Relaxed crystal structures

KInTe2 (R-3m), relaxed in r2SCAN+rVV10:
{"group": "R-3m", "cell": {"a": 4.35, "c": 24.469}, "sites": [["K", "3a", 0, 0, 0], ["In", "3b", 0, 0, 0.5], ["Te", "6c", 0, 0, 0.2338]]}

In2Te3 (R-3m), relaxed in r2SCAN+rVV10:
{"group": "R-3m", "cell": {"a": 4.265, "c": 29.462}, "sites": [["In", "6c", 0, 0, 0.3998], ["Te", "3a", 0, 0, 0], ["Te", "6c", 0, 0, 0.2163]]}

In3TaTe4 (I-43m), relaxed in r2SCAN:
{"group": "I-43m", "cell": {"a": 8.301}, "sites": [["Ta", "2a", 0, 0, 0], ["In", "6b", 0, 0.5, 0.5], ["Te", "8c", 0.1813, 0.1813, 0.1813]]}

YInTe2 (R-3m), relaxed in r2SCANh:
{"group": "R-3m", "cell": {"a": 4.413, "c": 24.318}, "sites": [["In", "3a", 0, 0, 0], ["Y", "3b", 0, 0, 0.5], ["Te", "6c", 0, 0, 0.2392]]}

YInTe2 (P63/mmc), relaxed in r2SCAN+rVV10:
{"group": "P6_3/mmc", "cell": {"a": 4.348, "c": 16.302}, "sites": [["Y", "2a", 0, 0, 0], ["In", "2d", "1/3", "2/3", 0.75], ["Te", "4f", "1/3", "2/3", 0.1097]]}

InTe (R3m), relaxed in r2SCAN+rVV10:
{"group": "R3m", "cell": {"a": 4.312, "c": 26.659}, "sites": [["In", "3a", 0, 0, 0], ["In", "3a", 0, 0, 0.1042], ["Te", "3a", 0, 0, 0.8226], ["Te", "3a", 0, 0, 0.6148]]}
